Relaxed structures from a DFT study of these cases:
- the reaction MoCl5 → MoCl4* + Cl* at a full inhibitor layer of bis(dimethylamino)dimethylsilane (bound by SiMe2(NMe2)2 → SiC6H17N2* + ½ H2; 2.0 per nm²), less one molecule per cell, on bare Mo(110)
- MoCl5 adsorbed on a full inhibitor layer of bis(dimethylamino)dimethylsilane (bound by SiMe2(NMe2)2 → SiC6H17N2* + ½ H2; 2.0 per nm²), less one molecule per cell, on bare Mo(110)
- the reaction MoCl5 → MoCl4* + Cl* at a full inhibitor layer of bis(dimethylamino)dimethylsilane (bound by SiMe2(NMe2)2 → SiC6H17N2* + ½ H2; 2.0 per nm²) on bare Mo(110)
- MoCl5 adsorbed on a full inhibitor layer of bis(dimethylamino)dimethylsilane (bound by SiMe2(NMe2)2 → SiC6H17N2* + ½ H2; 2.0 per nm²) on bare Mo(110)

They can include metastable forms and reference structures, such as a clean host or a free molecule. Learned potentials proposed many of the starting structures, and made any amorphous part.

A slab (C12Cl5H34Mo89N4Si2), relaxed in r2SCAN+rVV10 with the first 44 atoms held:
146
Lattice="12.9631 0 0 -6.1003 11.8623 0 0 0 25" pbc="T T F"
Mo 6.482 0 6
Mo 9.15 0.539 6
Mo 11.819 1.078 6
Mo 1.525 1.618 6
Mo 4.194 2.157 6
Mo 6.863 2.696 6
Mo 9.532 3.235 6
Mo -0.762 3.774 6
Mo 1.906 4.314 6
Mo 4.575 4.853 6
Mo 7.244 5.392 6
Mo -3.05 5.931 6
Mo -0.381 6.47 6
Mo 2.288 7.01 6
Mo 4.957 7.549 6
Mo 7.625 8.088 6
Mo -2.669 8.627 6
Mo 0 9.166 6
Mo 2.669 9.706 6
Mo 5.338 10.245 6
Mo -4.957 10.784 6
Mo -2.288 11.323 6
Mo 0 0 8.223
Mo 2.669 0.539 8.223
Mo 5.338 1.078 8.223
Mo 8.007 1.618 8.223
Mo 10.676 2.157 8.223
Mo 0.381 2.696 8.223
Mo 3.05 3.235 8.223
Mo 5.719 3.774 8.223
Mo 8.388 4.314 8.223
Mo -1.906 4.853 8.223
Mo 0.763 5.392 8.223
Mo 3.431 5.931 8.223
Mo 6.1 6.47 8.223
Mo 8.769 7.01 8.223
Mo -1.525 7.549 8.223
Mo 1.144 8.088 8.223
Mo 3.813 8.627 8.223
Mo 6.482 9.166 8.223
Mo -3.813 9.706 8.223
Mo -1.144 10.245 8.223
Mo 1.525 10.784 8.223
Mo 4.194 11.323 8.223
Mo 1.536 1.601 10.445
Mo 4.207 2.123 10.43
Mo 6.869 2.707 10.436
Mo 5.36 10.25 10.415
Mo -4.963 10.799 10.44
Mo 6.485 0.005 10.466
Mo 9.161 0.548 10.476
Mo 11.805 1.073 10.454
Mo 9.519 3.23 10.474
Mo -0.77 3.767 10.472
Mo 1.911 4.322 10.472
Mo 4.566 4.828 10.459
Mo 7.262 5.413 10.475
Mo -3.035 5.949 10.49
Mo -0.382 6.472 10.451
Mo 2.257 7.008 10.469
Mo 4.946 7.546 10.46
Mo 7.625 8.089 10.455
Mo -2.675 8.612 10.487
Mo -0.014 9.155 10.464
Mo 2.666 9.719 10.465
Mo -2.293 11.301 10.453
Mo 5.362 1.081 12.529
Mo 3.893 8.694 12.539
Mo 12.928 -0.001 12.56
Mo 0.29 2.65 12.565
Mo 3.093 3.136 12.589
Mo 5.694 3.82 12.554
Mo 8.423 4.346 12.589
Mo -1.95 4.854 12.576
Mo 6.139 6.509 12.588
Mo 1.142 8.028 12.62
Mo 6.469 9.201 12.575
Mo -3.791 9.714 12.591
Mo -1.154 10.294 12.613
Mo 1.524 10.742 12.604
Mo 2.637 0.522 12.658
Mo 7.967 1.691 12.653
Mo 10.647 2.106 12.734
Mo 0.811 5.338 12.704
Mo 3.37 5.947 12.735
Mo -1.476 7.529 12.707
Mo 4.119 11.347 12.656
Mo 8.703 7.087 12.763
C -2.819 10.248 14.545
Mo 2.473 4.488 14.617
Cl 2.86 7.757 14.569
C 2.979 11.03 14.599
Cl 0.112 3.918 14.711
Cl 5.044 5.212 14.658
H -1.715 10.468 14.663
H 1.89 10.726 14.685
Cl 2.911 1.95 14.919
H 5.677 1.791 15.037
N 7.787 1.755 15.034
H 8.716 3.65 14.999
H 6.442 8.128 14.998
H 7.485 9.579 14.963
N 8.521 7.712 15.138
H 3.467 10.207 15.131
H -3.27 11.099 15.074
H 5.568 11.59 15.114
H 6.954 3.668 15.242
N -1.505 7.728 15.202
H 6.376 0.176 15.287
H -2.113 5.702 15.252
H -0.231 1.108 15.43
N 10.669 1.591 15.411
C 7.35 8.587 15.418
H -0.195 9.415 15.385
C 6.49 1.234 15.526
C 7.876 3.15 15.498
Si -2.975 8.686 15.525
Si 9.13 0.708 15.588
H 0.555 7.836 15.599
C 11.779 0.646 15.702
H 9 5.717 15.683
H 7.29 6.127 15.755
C -1.518 6.396 15.846
C -0.337 8.422 15.81
H 10.475 3.651 15.937
H -0.497 6.024 15.891
C 8.297 6.494 15.955
C 10.802 2.714 16.38
H 7.194 8.711 16.497
H 6.384 1.384 16.608
H 8.013 3.217 16.588
H -1.119 2.828 16.664
H 11.812 0.383 16.769
Cl 2.46 5.124 16.944
H -1.903 6.439 16.874
H -0.446 8.489 16.899
H 8.378 6.711 17.028
H 10.232 2.533 17.297
C 8.854 0.348 17.413
C -3.054 9.07 17.364
H 1.966 11.46 17.515
H -3.997 9.564 17.609
H -2.26 9.773 17.626
H 3.654 11.785 17.864
H 8.562 1.212 18.015
H -2.957 8.201 18.018
